Relaxed point defects in Ca6Sn2O (Fm-3m)

Each is one defect in a periodic cell, named by the atoms that it adds and removes. Nearby atoms may have rearranged, and its site needn't be the most stable one. Unless it was free, the lattice is the bulk crystal's, which may come from another functional.

One interstitial N atom (Ca36NO6Sn12, charge -1), relaxed in r2SCAN:
55
Lattice="9.8309 -4.9154 4.9154 9.8309 4.9154 -4.9154 4.9154 9.8309 4.9154" pbc="T T T"
Sn 12.298 7.382 -2.469
Ca 9.859 4.913 -2.397
Ca 2.388 0.029 -0.011
Ca 7.44 -0.011 0.026
Ca 12.226 0.044 -0.018
Ca 17.263 -0.018 0.041
Ca 4.964 2.527 -0.005
Ca 9.8 2.523 -0.004
Ca 14.759 2.53 0
Ca 7.44 4.945 -0.028
N 9.833 4.918 -0.001
Ca 12.226 4.888 0.026
O 14.763 4.921 -0.001
Ca 17.152 4.943 -0.024
Ca 9.862 7.314 0
Ca 14.699 7.312 0.003
Ca 12.221 9.843 -0.032
Ca 14.774 12.364 0.023
Ca 9.864 0.008 2.394
Sn 17.197 2.471 2.444
Ca 4.962 4.919 2.393
Ca 9.801 4.919 2.394
Ca 14.756 4.911 2.39
Ca 9.856 9.809 2.385
Ca 19.699 9.829 2.406
Sn 12.28 12.274 2.442
Sn 17.217 12.273 2.447
Sn 7.38 -2.453 2.456
Sn 12.286 -2.46 2.46
Ca 4.871 -0.002 2.523
Ca 14.738 0.003 2.526
Sn 7.366 2.444 2.468
Sn 12.294 2.448 2.469
Ca 19.634 4.91 2.519
Sn 7.361 7.388 2.469
Sn 12.306 7.385 2.472
Sn 17.204 7.371 2.451
Ca 14.724 9.857 2.528
Ca 9.799 -2.517 4.923
Ca 12.344 -0.024 4.94
O 14.734 0.003 4.917
Ca 14.738 2.394 4.912
Ca 9.862 2.523 4.908
Ca 7.438 4.886 4.924
O 9.835 4.911 4.932
Ca 12.225 4.934 4.872
Ca 17.266 4.87 4.932
O 19.655 4.936 4.908
Ca 9.806 7.304 4.894
Ca 19.626 7.326 4.914
Ca 14.787 7.425 4.913
O 14.752 9.815 4.921
Sn 12.294 2.454 7.372
Ca 14.712 4.915 7.42
O 14.737 4.926 9.81

One interstitial Cu atom (Ca36CuO6Sn12, charge +1), loosely relaxed in r2SCAN:
55
Lattice="9.8309 -4.9154 4.9154 9.8309 4.9154 -4.9154 4.9154 9.8309 4.9154" pbc="T T T"
Sn 7.377 2.489 -2.486
Sn 12.306 2.558 -2.467
Ca 9.854 4.918 -2.524
Sn 12.299 7.378 -2.481
Ca 14.799 2.512 -0.054
Ca 9.885 7.457 -0.053
Ca 12.235 9.906 -0.074
Ca 7.404 -0.029 0.049
O 9.794 0.02 0.041
Ca 17.308 -0.032 0.032
Ca 9.787 2.407 -0.005
Ca 4.973 2.53 -0.045
Ca 12.372 4.913 -0.015
O 14.767 4.932 -0.032
Ca 7.348 4.963 0.013
Ca 17.161 4.962 -0.036
Ca 14.732 7.352 0
Ca 14.838 12.347 -0.022
Ca 12.238 0.068 0.242
Ca 9.762 -0.01 2.417
Sn 7.377 2.466 2.427
Sn 12.336 2.483 2.444
Sn 17.242 2.507 2.435
Ca 4.873 4.907 2.352
Ca 14.782 4.901 2.364
Sn 17.231 7.325 2.433
Sn 7.397 7.397 2.417
Sn 12.315 7.398 2.416
Ca 9.884 9.833 2.379
Ca 19.96 9.817 2.358
Cu 17.226 9.864 2.442
Ca 14.848 0.043 2.516
Ca 4.924 0.053 2.485
Ca 9.938 4.964 2.453
Ca 19.688 4.955 2.474
Ca 14.484 9.889 2.512
Ca 7.481 4.886 4.633
Ca 12.353 -0.019 4.847
O 9.924 4.942 4.83
Ca 12.312 4.986 4.808
Ca 9.825 -2.498 4.911
O 14.766 0.021 4.891
Ca 14.742 2.425 4.908
Ca 9.919 2.554 4.858
Ca 17.281 4.895 4.932
O 19.685 4.949 4.882
Ca 9.804 7.325 4.891
Ca 19.624 7.356 4.903
Ca 14.809 7.469 4.893
O 4.943 9.838 4.898
Ca 7.348 9.89 4.854
Sn 12.332 2.469 7.342
Ca 14.744 4.956 7.404
Sn 12.3 7.369 7.366
Sn 17.218 7.386 7.358

One interstitial Cu atom (Ca36CuO6Sn12, charge -1, atomic moments summing to 0.7 μB), relaxed in r2SCAN:
55
Lattice="9.8309 -4.9154 4.9154 9.8309 4.9154 -4.9154 4.9154 9.8309 4.9154" pbc="T T T"
Ca 9.903 4.914 -2.632
Sn 12.32 7.405 -2.491
Ca 9.765 2.287 0.014
Ca 4.952 2.518 0.002
Ca 14.782 2.515 -0.001
Cu 9.831 4.915 -0.002
Ca 12.379 4.882 0.036
O 14.779 4.913 0.004
Ca 17.147 4.946 -0.03
Ca 7.281 4.951 -0.038
Ca 14.713 7.316 -0.004
Ca 9.9 7.545 -0.018
Ca 12.254 9.914 -0.043
Ca 14.799 12.347 -0.039
Ca 9.863 -0.028 2.416
Sn 17.199 2.479 2.436
Ca 4.954 4.903 2.398
Ca 14.783 4.906 2.402
Ca 19.696 9.831 2.42
Ca 9.885 9.854 2.4
Sn 12.285 12.267 2.439
Sn 17.212 12.271 2.435
Ca 4.88 0.014 2.517
Ca 14.712 0.011 2.512
Sn 7.347 2.428 2.488
Sn 12.298 2.438 2.477
Ca 19.633 4.947 2.499
Sn 7.37 7.394 2.479
Sn 12.297 7.395 2.475
Sn 17.212 7.367 2.466
Ca 14.693 9.807 2.514
Ca 9.761 4.922 2.628
Ca 7.339 9.875 4.832
Ca 9.803 -2.499 4.899
Ca 12.344 -0.026 4.945
O 14.712 0.006 4.91
Ca 14.714 2.404 4.915
Ca 9.861 2.502 4.929
Ca 12.236 4.945 4.893
Ca 17.255 4.897 4.944
O 19.657 4.986 4.899
Ca 19.631 7.338 4.926
Ca 14.779 7.41 4.903
O 14.748 9.762 4.93
Ca 22.171 9.803 4.934
Ca 17.151 9.85 4.883
Ca 7.406 4.876 4.999
O 9.834 4.903 4.984
Ca 9.782 7.318 4.952
Ca 12.321 9.751 4.959
Sn 12.285 2.468 7.364
Ca 14.716 4.917 7.407
Sn 12.297 7.365 7.378
Sn 17.2 7.381 7.363
O 14.742 4.931 9.759

One interstitial Cu atom (Ca36CuO6Sn12, charge -3), relaxed in r2SCAN:
55
Lattice="9.8309 -4.9154 4.9154 9.8309 4.9154 -4.9154 4.9154 9.8309 4.9154" pbc="T T T"
Sn 11.527 2.628 -2.507
Ca 9.703 5.057 -2.543
Sn 12.302 7.342 -2.462
Ca 12.323 4.746 -0.079
Ca 7.287 4.92 -0.077
Ca 17.209 4.975 -0.096
Ca 12.212 9.82 -0.087
Ca 14.625 12.351 -0.089
Ca 17.211 -0.018 0.029
Ca 9.673 2.403 0.012
Ca 4.908 2.467 0.002
O 4.906 4.872 -0.018
O 14.842 4.968 0.029
Ca 14.75 7.322 -0.008
Ca 9.868 7.401 0.017
O 9.815 9.805 -0.005
Ca 7.409 -0.071 0.08
Ca 14.948 2.535 0.116
Ca 10.006 -0.04 2.312
Ca 19.998 9.541 2.3
Sn 7.353 2.439 2.425
Sn 12.343 2.412 2.399
Ca 5.029 4.88 2.423
Ca 14.838 4.961 2.365
Sn 12.281 7.348 2.402
Sn 17.265 7.35 2.437
Ca 9.851 9.801 2.41
Sn 12.203 12.262 2.447
Ca 14.627 -0.078 2.496
Sn 17.187 2.48 2.467
Ca 9.736 4.889 2.477
Ca 19.598 4.894 2.499
Sn 7.392 7.342 2.465
Ca 14.546 9.817 2.49
Ca 4.912 -0.033 2.552
Cu 18.818 11.955 2.559
Ca 17.253 10.057 4.554
Ca 12.305 4.884 4.707
Ca 9.806 -2.512 4.83
Ca 9.86 2.465 4.762
O 9.959 4.784 4.786
Ca 14.72 2.361 4.895
Ca 9.936 7.233 4.895
Ca 14.847 7.452 4.885
Ca 7.269 9.748 4.941
O 14.72 9.817 4.872
Ca 12.345 -0.059 5.003
Ca 17.247 4.839 4.956
Ca 19.582 7.283 4.953
Ca 7.483 5.047 5.201
Sn 12.328 2.352 7.311
Sn 12.375 7.354 7.344
Ca 14.679 4.927 7.392
Sn 17.189 7.318 7.36
O 14.665 4.953 9.759

One interstitial Cu atom (Ca36CuO6Sn12, atomic moments summing to 0.4 μB), loosely relaxed in r2SCAN:
55
Lattice="9.8309 -4.9154 4.9154 9.8309 4.9154 -4.9154 4.9154 9.8309 4.9154" pbc="T T T"
Ca 9.894 4.862 -2.633
Sn 12.277 7.367 -2.449
Ca 7.227 4.971 -0.067
Ca 17.169 4.961 -0.051
Ca 9.758 2.249 -0.043
Ca 4.946 2.507 0.005
Ca 14.818 2.504 -0.007
Cu 9.833 4.914 -0.002
O 14.8 4.913 -0.002
Ca 14.716 7.322 -0.006
Ca 9.904 7.582 0.04
Ca 12.259 9.922 -0.037
Ca 14.806 12.339 -0.026
Ca 12.439 4.861 0.062
Ca 9.878 -0.035 2.404
Sn 7.382 2.468 2.448
Sn 12.281 2.46 2.448
Ca 4.946 4.902 2.405
Ca 14.82 4.91 2.407
Ca 19.705 9.826 2.417
Ca 9.89 9.865 2.417
Sn 12.253 12.268 2.434
Sn 17.233 12.272 2.442
Sn 7.376 -2.466 2.466
Sn 12.284 -2.449 2.456
Ca 4.881 0.015 2.505
Ca 14.672 0.009 2.503
Sn 17.213 2.456 2.463
Ca 19.617 4.952 2.511
Sn 7.341 7.391 2.473
Sn 12.324 7.4 2.477
Sn 17.208 7.369 2.459
Ca 14.687 9.804 2.499
Ca 9.771 4.97 2.632
Ca 7.339 9.865 4.838
Ca 9.785 -2.514 4.906
O 14.696 0.001 4.912
Ca 14.675 2.41 4.919
Ca 9.876 2.518 4.92
Ca 12.245 4.972 4.879
O 19.66 4.989 4.918
Ca 9.771 7.328 4.943
Ca 19.619 7.342 4.919
Ca 14.789 7.406 4.911
O 14.756 9.759 4.912
Ca 22.167 9.776 4.948
Ca 17.162 9.856 4.856
Ca 12.327 -0.043 4.963
Ca 7.412 4.886 4.994
O 9.84 4.922 4.971
Ca 17.254 4.893 4.974
Ca 12.325 9.743 4.952
Sn 12.284 2.469 7.364
Ca 14.703 4.924 7.412
O 14.743 4.913 9.774

One interstitial C atom (CCa36O6Sn12, charge +2), loosely relaxed in r2SCAN:
55
Lattice="9.8309 -4.9154 4.9154 9.8309 4.9154 -4.9154 4.9154 9.8309 4.9154" pbc="T T T"
Sn 7.333 2.513 -2.486
Sn 11.955 2.772 -2.466
Ca 9.842 4.991 -2.549
Sn 12.258 7.401 -2.479
Ca 14.681 2.471 -0.387
Ca 17.158 4.87 -0.193
Ca 4.95 2.547 -0.127
Ca 7.297 4.942 -0.117
O 14.736 4.917 -0.071
Ca 9.829 7.455 -0.064
Ca 12.222 9.809 -0.114
Ca 14.728 12.385 -0.116
O 9.833 9.806 0.011
Ca 17.29 0.019 0.077
Ca 9.752 2.425 0.115
Ca 14.82 7.322 0.142
Ca 7.42 -0.091 0.16
Ca 12.324 4.978 0.158
Ca 10.068 -0.102 2.289
Sn 12.33 2.424 2.326
Ca 14.898 4.711 2.307
Ca 19.996 9.447 2.32
Sn 17.221 2.423 2.43
Sn 7.336 2.453 2.428
Ca 5.087 4.843 2.434
Sn 12.291 7.392 2.434
Ca 9.927 9.652 2.449
Ca 14.637 0.113 2.499
Ca 4.789 0.27 2.508
Ca 19.572 4.986 2.492
Sn 17.223 7.272 2.459
Sn 7.341 7.403 2.496
Ca 14.462 9.938 2.519
Ca 9.617 5.082 2.563
C 18.371 11.122 2.556
Ca 17.217 9.88 4.522
Ca 12.262 4.934 4.642
Ca 9.832 2.464 4.66
Ca 14.809 7.418 4.75
O 14.738 9.845 4.84
Ca 7.288 9.91 4.756
Ca 9.828 -2.481 4.895
O 14.76 0.012 4.905
O 9.918 4.808 4.856
Ca 12.373 -0.024 5.012
Ca 14.731 2.39 4.991
Ca 17.257 4.88 5.001
Ca 19.646 7.238 5.067
Ca 7.533 4.965 5.342
Ca 9.743 7.212 5.319
Sn 12.356 7.336 7.342
Sn 17.225 7.365 7.331
Sn 12.399 2.34 7.386
Ca 14.634 4.981 7.38
O 14.729 4.961 9.783

One interstitial C atom (CCa36O6Sn12, charge +4), relaxed in r2SCAN:
55
Lattice="9.8309 -4.9154 4.9154 9.8309 4.9154 -4.9154 4.9154 9.8309 4.9154" pbc="T T T"
O 9.831 4.909 -4.897
Ca 9.941 4.954 -2.495
Sn 12.31 7.365 -2.451
Sn 12.307 2.472 -2.422
C 8.279 3.408 -1.604
Ca 12.194 9.795 -0.161
O 9.822 0.025 0.002
Ca 2.402 0.075 -0.01
Ca 12.218 0.092 -0.025
Ca 4.978 2.545 0.047
Ca 9.806 2.454 0.047
Ca 14.832 2.552 0.018
O 4.925 4.915 -0.011
O 14.773 4.94 0.024
Ca 7.34 5.029 -0.024
Ca 17.157 4.985 -0.039
Ca 14.743 7.335 0.031
Ca 9.881 7.474 -0.011
Ca 14.851 12.372 -0.005
Ca 7.455 -0.094 0.103
Ca 17.293 -0.009 0.055
Ca 12.428 4.912 0.083
Sn 11.999 11.996 2.218
Ca 9.91 0.023 2.406
Ca 5.003 4.938 2.391
Ca 14.818 4.926 2.419
Ca 9.742 9.722 2.366
Ca 19.746 9.831 2.412
Sn 12.315 -2.452 2.475
Sn 7.39 -2.447 2.476
Ca 14.675 0.045 2.531
Sn 7.39 2.481 2.482
Sn 12.292 2.495 2.465
Sn 17.212 2.452 2.457
Ca 19.579 4.899 2.487
Sn 7.383 7.366 2.486
Sn 12.282 7.409 2.464
Sn 17.182 7.394 2.454
Ca 4.898 0.035 2.56
Ca 9.817 4.974 2.604
Ca 14.742 9.835 2.55
Ca 19.495 7.27 4.821
Ca 9.785 -2.513 4.906
Ca 14.681 2.401 4.928
Ca 9.919 2.544 4.933
Ca 17.225 4.833 4.939
O 19.613 4.889 4.876
Ca 12.264 5 4.919
Ca 14.844 7.449 4.939
Ca 12.355 -0.051 4.996
Ca 7.467 4.893 4.995
O 9.854 4.939 4.956
Ca 9.805 7.324 4.98
Sn 12.309 2.458 7.403
Ca 14.731 4.916 7.452

One interstitial C atom (CCa36O6Sn12, atomic moments summing to 0.7 μB), loosely relaxed in r2SCAN:
55
Lattice="9.8309 -4.9154 4.9154 9.8309 4.9154 -4.9154 4.9154 9.8309 4.9154" pbc="T T T"
Ca 9.495 4.847 -2.477
Sn 12.254 2.478 -2.424
Sn 12.274 7.359 -2.405
C 7.543 3.685 -1.286
Ca 9.449 2.455 -0.086
Ca 5.424 2.617 -0.099
Ca 12.382 4.775 -0.093
Ca 14.902 2.507 0.049
O 14.769 4.911 -0.003
Ca 14.657 7.302 0.01
Ca 9.99 7.483 -0.007
Ca 12.267 9.87 -0.009
Ca 14.929 12.328 -0.036
Ca 17.176 5.032 0.083
Ca 2.426 0.198 0.157
Ca 12.245 0.207 0.172
Ca 7.294 5.298 0.312
Sn 12.346 11.972 2.141
Ca 9.751 0.044 2.39
Ca 4.777 4.884 2.403
Ca 14.673 4.931 2.411
Sn 12.287 7.331 2.437
Ca 9.743 9.83 2.404
Ca 19.536 9.822 2.413
Sn 7.387 -2.453 2.475
Sn 12.327 -2.448 2.453
Ca 5.042 0.063 2.506
Sn 7.413 2.457 2.526
Sn 12.275 2.517 2.46
Sn 17.229 2.54 2.452
Ca 19.755 4.918 2.486
Sn 17.225 7.363 2.452
Ca 14.9 9.784 2.504
Ca 15.212 -0.088 2.601
Ca 9.97 4.918 2.593
Sn 7.431 7.469 2.562
Ca 22.201 9.7 4.676
Ca 12.403 -0.179 4.77
Ca 7.432 4.774 4.817
Ca 17.276 4.777 4.827
Ca 12.379 9.539 4.823
Ca 9.716 -2.528 4.944
Ca 14.531 2.425 4.898
Ca 9.991 2.506 4.931
O 9.838 4.933 4.946
O 19.661 4.893 4.889
Ca 19.522 7.301 4.898
Ca 14.956 7.429 4.933
O 14.74 9.812 4.901
O 24.562 9.819 4.91
O 14.723 0.09 4.993
Ca 12.254 5.074 5.046
Ca 9.681 7.326 4.969
Sn 12.28 2.454 7.352
Ca 14.91 4.921 7.437

One interstitial C atom (CCa36O6Sn12, charge -2), relaxed in r2SCAN:
55
Lattice="9.8309 -4.9154 4.9154 9.8309 4.9154 -4.9154 4.9154 9.8309 4.9154" pbc="T T T"
Sn 12.314 7.403 -2.489
Ca 9.856 4.918 -2.409
Ca 2.385 0.025 -0.012
Ca 7.442 -0.011 0.022
Ca 12.224 0.042 -0.011
Ca 17.264 -0.012 0.04
Ca 4.959 2.529 -0.001
Ca 9.803 2.512 0.002
Ca 14.756 2.532 0.003
Ca 7.43 4.942 -0.025
C 9.833 4.918 -0.002
Ca 12.235 4.891 0.023
O 14.778 4.921 -0.002
Ca 17.146 4.938 -0.019
Ca 9.86 7.324 -0.003
Ca 14.703 7.309 0
Ca 12.218 9.844 -0.028
Ca 14.774 12.367 0.023
Ca 9.86 0.009 2.392
Sn 17.177 2.493 2.422
Ca 4.957 4.915 2.389
Ca 9.805 4.915 2.405
Ca 14.753 4.908 2.387
Ca 9.857 9.812 2.382
Ca 19.693 9.835 2.406
Sn 12.259 12.259 2.42
Sn 17.239 12.251 2.43
Ca 4.875 0.002 2.524
Ca 14.741 0.006 2.527
Sn 7.35 2.423 2.489
Sn 12.317 2.426 2.491
Ca 19.639 4.908 2.519
Sn 7.341 7.412 2.485
Sn 12.327 7.401 2.497
Sn 17.21 7.37 2.459
Ca 14.724 9.855 2.531
Ca 9.804 -2.519 4.924
Ca 12.348 -0.02 4.936
O 14.717 0.002 4.916
Ca 14.741 2.39 4.908
Ca 9.858 2.524 4.907
Ca 7.441 4.889 4.925
Ca 12.224 4.928 4.873
Ca 17.265 4.871 4.926
O 19.647 4.961 4.9
Ca 9.807 7.301 4.897
Ca 19.631 7.327 4.919
Ca 14.781 7.423 4.909
O 14.758 9.788 4.927
O 9.842 4.905 4.957
Sn 12.288 2.462 7.372
Ca 14.718 4.911 7.417
Sn 12.302 7.372 7.373
Sn 17.197 7.372 7.37
O 14.73 4.932 9.783

One interstitial C atom (CCa36O6Sn12, charge -1, atomic moments summing to 0.4 μB), relaxed in r2SCAN:
55
Lattice="9.8309 -4.9154 4.9154 9.8309 4.9154 -4.9154 4.9154 9.8309 4.9154" pbc="T T T"
Ca 9.845 4.938 -2.523
Sn 12.287 2.449 -2.403
Sn 7.363 2.465 -2.447
Sn 12.283 7.385 -2.447
O 19.611 0.048 0
Ca 9.784 2.401 -0.03
Ca 4.916 2.505 -0.01
Ca 14.807 2.514 -0.025
Ca 7.311 4.917 -0.013
Ca 12.349 4.913 0.009
O 14.762 4.919 0
Ca 17.159 4.939 -0.024
Ca 14.749 7.329 0.006
Ca 9.879 7.427 0.026
O 9.84 9.831 -0.005
Ca 12.249 9.873 -0.033
Ca 14.806 12.338 0.005
Sn 12.283 -2.444 2.445
Ca 9.863 0.001 2.391
Sn 7.381 2.443 2.445
Sn 12.293 2.462 2.43
Ca 4.932 4.891 2.401
Ca 14.78 4.9 2.403
Sn 7.374 7.384 2.398
Sn 12.307 7.364 2.442
Ca 9.874 9.842 2.396
Ca 19.705 9.815 2.384
Sn 7.397 -2.451 2.471
Ca 4.9 0.02 2.509
Ca 14.714 0.01 2.507
Sn 17.205 2.453 2.485
Ca 9.821 4.891 2.511
Ca 19.634 4.915 2.515
Sn 17.205 7.354 2.468
Ca 14.705 9.82 2.51
Ca 9.824 -2.516 4.906
Ca 12.332 -0.022 4.937
O 14.729 -0.001 4.91
Ca 14.69 2.403 4.935
Ca 9.838 2.515 4.92
O 9.88 4.865 4.903
Ca 17.259 4.893 4.95
Ca 7.422 4.957 4.936
Ca 12.233 4.963 4.885
Ca 9.775 7.322 4.904
Ca 19.613 7.315 4.911
C 7.374 7.373 4.914
Ca 14.797 7.429 4.914
Ca 7.324 9.789 4.89
Ca 12.325 9.787 4.945
O 14.736 9.828 4.911
Ca 22.173 9.781 4.943
Ca 17.149 9.853 4.875
Sn 12.277 2.451 7.358
Ca 14.705 4.931 7.436

One interstitial C atom (CCa36O6Sn12, charge +3, atomic moments summing to 0.5 μB), relaxed in r2SCAN:
55
Lattice="9.8309 -4.9154 4.9154 9.8309 4.9154 -4.9154 4.9154 9.8309 4.9154" pbc="T T T"
Ca 10.189 5.273 -2.532
Sn 12.387 2.454 -2.422
Sn 12.417 7.468 -2.396
C 8.606 3.608 -2.291
Ca 7.372 4.829 -0.377
Ca 9.754 2.48 -0.344
Ca 17.189 4.975 -0.123
Ca 14.774 7.301 -0.109
Ca 12.163 9.823 -0.143
O 14.778 4.941 0.019
Ca 14.861 2.555 0.121
Ca 9.797 7.448 0.124
Ca 7.441 -0.038 0.181
Ca 4.866 2.569 0.152
Ca 12.413 4.895 0.197
Ca 17.402 -0.116 0.495
Ca 14.688 12.462 0.5
Ca 9.962 0.242 2.383
Sn 7.351 2.489 2.422
Sn 12.325 2.495 2.449
Ca 5.115 5.095 2.366
Ca 14.892 5.05 2.433
Ca 9.843 9.806 2.376
Ca 19.899 9.89 2.435
Sn 12.297 -2.452 2.455
Sn 7.33 -2.428 2.466
Sn 17.202 2.493 2.456
Ca 19.507 4.788 2.507
Sn 7.431 7.365 2.507
Sn 12.245 7.357 2.464
Sn 17.195 7.418 2.474
Sn 11.947 11.978 2.491
Ca 4.796 -0.083 2.573
Ca 14.456 -0.066 2.565
Ca 9.695 4.799 2.554
Ca 14.588 9.568 2.584
Ca 9.783 -2.472 4.683
Ca 7.291 9.84 4.735
Ca 14.779 2.395 4.8
Ca 12.276 4.908 4.789
Ca 19.567 7.244 4.823
Ca 17.082 9.91 4.777
O 9.914 -4.833 4.906
O 14.735 0.007 4.894
O 19.597 4.871 4.908
Ca 9.857 7.255 4.876
O 14.713 9.847 4.894
O 9.858 4.901 4.956
Ca 12.311 0.023 5.105
Ca 9.859 2.519 5.069
Ca 17.195 4.878 5.052
Ca 7.484 4.952 5.105
Ca 14.769 7.408 5.144
Sn 12.264 2.429 7.464
Ca 14.557 4.711 7.497

One interstitial Zn atom (Ca36O6Sn12Zn, charge +2), loosely relaxed in r2SCAN:
55
Lattice="9.8309 -4.9154 4.9154 9.8309 4.9154 -4.9154 4.9154 9.8309 4.9154" pbc="T T T"
Ca 10.456 4.911 -2.663
Sn 12.348 7.397 -2.42
Zn 7.839 4.846 -1.987
Ca 9.714 2.443 -0.108
Ca 9.763 7.339 -0.076
O 9.822 0.017 -0.01
Ca 12.226 0.054 0.013
Ca 4.944 2.517 0.045
Ca 14.795 2.482 -0.001
O 14.763 4.885 0.029
Ca 17.172 4.911 -0.022
Ca 14.773 7.291 0.011
O 9.826 9.77 -0.002
Ca 12.211 9.775 0.042
Ca 14.811 12.335 0.016
O 4.85 4.905 0.123
Ca 12.416 4.864 0.1
Ca 7.168 4.929 0.613
Ca 9.833 0.055 2.394
Sn 17.182 2.464 2.446
Ca 14.76 4.92 2.44
Ca 9.862 9.756 2.379
Ca 19.643 9.799 2.425
Sn 12.261 12.179 2.438
Sn 7.403 -2.475 2.478
Ca 4.903 -0.025 2.524
Ca 14.65 -0.012 2.546
Sn 7.368 2.403 2.514
Sn 12.298 2.459 2.468
Ca 4.684 4.936 2.512
Ca 19.688 4.898 2.527
Sn 12.281 7.343 2.452
Sn 17.208 7.329 2.476
Sn 7.41 7.387 2.511
Ca 14.778 9.766 2.514
Sn 17.264 12.22 2.47
Ca 9.948 4.88 2.599
Ca 7.433 9.86 4.693
Ca 22.214 9.793 4.836
Ca 9.846 -2.535 4.861
Ca 12.305 -0.037 4.919
Ca 14.697 2.376 4.943
Ca 7.431 4.869 4.888
O 9.849 4.894 4.944
Ca 17.269 4.892 4.939
Ca 19.624 7.306 4.905
O 5.043 9.818 4.856
Ca 12.34 9.756 4.947
Ca 9.855 2.495 4.974
Ca 12.261 4.928 4.988
Ca 9.825 7.294 4.954
Ca 14.792 7.43 4.952
Sn 12.27 2.456 7.404
Ca 14.783 4.887 7.406
Sn 17.231 7.384 7.353

One interstitial Zn atom (Ca36O6Sn12Zn, atomic moments summing to 0.7 μB), relaxed in r2SCAN:
55
Lattice="9.8309 -4.9154 4.9154 9.8309 4.9154 -4.9154 4.9154 9.8309 4.9154" pbc="T T T"
Sn 11.829 2.62 -2.615
Ca 9.75 4.994 -2.569
Sn 12.277 7.342 -2.471
Ca 7.285 4.916 -0.074
Ca 17.174 4.983 -0.114
Ca 12.21 9.806 -0.088
Ca 14.633 12.357 -0.083
Ca 17.163 0.047 -0.043
Ca 9.715 2.408 -0.049
Ca 4.911 2.457 0.015
Ca 12.344 4.799 -0.027
O 4.899 4.87 -0.019
Ca 14.732 7.343 -0.033
Ca 9.867 7.395 0.001
O 9.815 9.801 -0.003
O 14.792 4.987 0.068
Ca 14.922 2.636 0.482
Ca 19.917 9.294 2.223
Ca 9.996 -0.017 2.296
Sn 7.355 2.437 2.412
Sn 12.303 2.422 2.421
Ca 5.01 4.891 2.399
Ca 9.738 4.887 2.446
Ca 14.828 5.109 2.426
Sn 7.366 7.346 2.449
Sn 12.284 7.365 2.42
Sn 17.236 7.365 2.438
Ca 9.867 9.79 2.413
Sn 12.218 12.275 2.432
Ca 14.623 -0.137 2.533
Ca 4.861 0.011 2.533
Sn 17.255 2.476 2.521
Ca 19.588 4.908 2.493
Ca 14.596 9.838 2.464
Zn 19.166 11.804 2.85
Ca 17.273 10.056 4.603
Ca 9.845 2.433 4.676
Ca 12.267 4.922 4.721
Ca 9.769 -2.503 4.84
O 9.891 4.787 4.785
Ca 9.849 7.247 4.835
O 14.749 9.844 4.85
Ca 14.709 2.37 4.86
Ca 14.865 7.479 4.888
Ca 7.249 9.806 4.853
Ca 12.331 -0.073 4.998
Ca 17.245 4.826 4.979
Ca 19.584 7.246 4.985
Ca 12.331 9.764 4.975
Ca 7.451 4.967 5.072
Sn 12.368 2.324 7.319
Sn 12.228 7.36 7.328
Ca 14.639 4.918 7.365
Sn 17.174 7.338 7.353
O 14.633 4.957 9.741

One interstitial Zn atom (Ca36O6Sn12Zn, charge -2, atomic moments summing to 0.7 μB), relaxed in r2SCAN:
55
Lattice="9.8309 -4.9154 4.9154 9.8309 4.9154 -4.9154 4.9154 9.8309 4.9154" pbc="T T T"
Sn 11.263 2.528 -2.51
Ca 9.636 5.042 -2.542
Sn 12.304 7.326 -2.465
Ca 12.357 4.688 -0.164
Ca 12.191 9.796 -0.063
Ca 14.545 12.335 -0.128
Ca 4.884 2.458 -0.034
O 4.903 4.883 -0.016
Ca 7.271 4.916 -0.031
O 14.851 4.933 0.013
Ca 17.231 4.967 -0.048
Ca 14.747 7.306 -0.02
Ca 9.874 7.386 0.026
O 9.817 9.802 -0.014
Ca 9.615 2.384 0.054
Ca 15.003 2.521 0.122
Ca 9.994 -0.06 2.333
Ca 19.973 9.628 2.331
Sn 12.337 2.431 2.403
Ca 4.989 4.862 2.412
Ca 14.794 4.964 2.362
Sn 12.292 7.324 2.395
Sn 17.255 7.372 2.43
Ca 9.811 9.83 2.413
Sn 12.156 12.262 2.447
Ca 14.658 -0.087 2.478
Ca 5.049 0.017 2.519
Sn 7.364 2.457 2.456
Sn 17.209 2.497 2.478
Ca 9.793 4.886 2.481
Ca 19.635 4.896 2.493
Sn 7.39 7.337 2.468
Ca 14.521 9.759 2.488
Zn 18.653 12.107 2.511
Ca 17.218 10.095 4.575
Ca 9.881 -2.53 4.832
Ca 9.853 2.49 4.804
O 9.958 4.834 4.835
Ca 12.326 4.874 4.772
Ca 10.026 7.252 4.826
Ca 14.738 2.369 4.883
Ca 17.264 4.844 4.915
Ca 14.879 7.444 4.915
O 14.714 9.804 4.893
Ca 22.158 9.839 4.884
Ca 12.355 -0.035 4.962
Ca 19.591 7.302 4.951
Ca 12.348 9.749 4.972
Ca 7.28 9.61 5.071
Ca 7.467 5.082 5.155
Sn 12.313 2.375 7.295
Sn 12.49 7.353 7.345
Ca 14.775 4.939 7.398
Sn 17.225 7.332 7.36
O 14.666 4.943 9.762
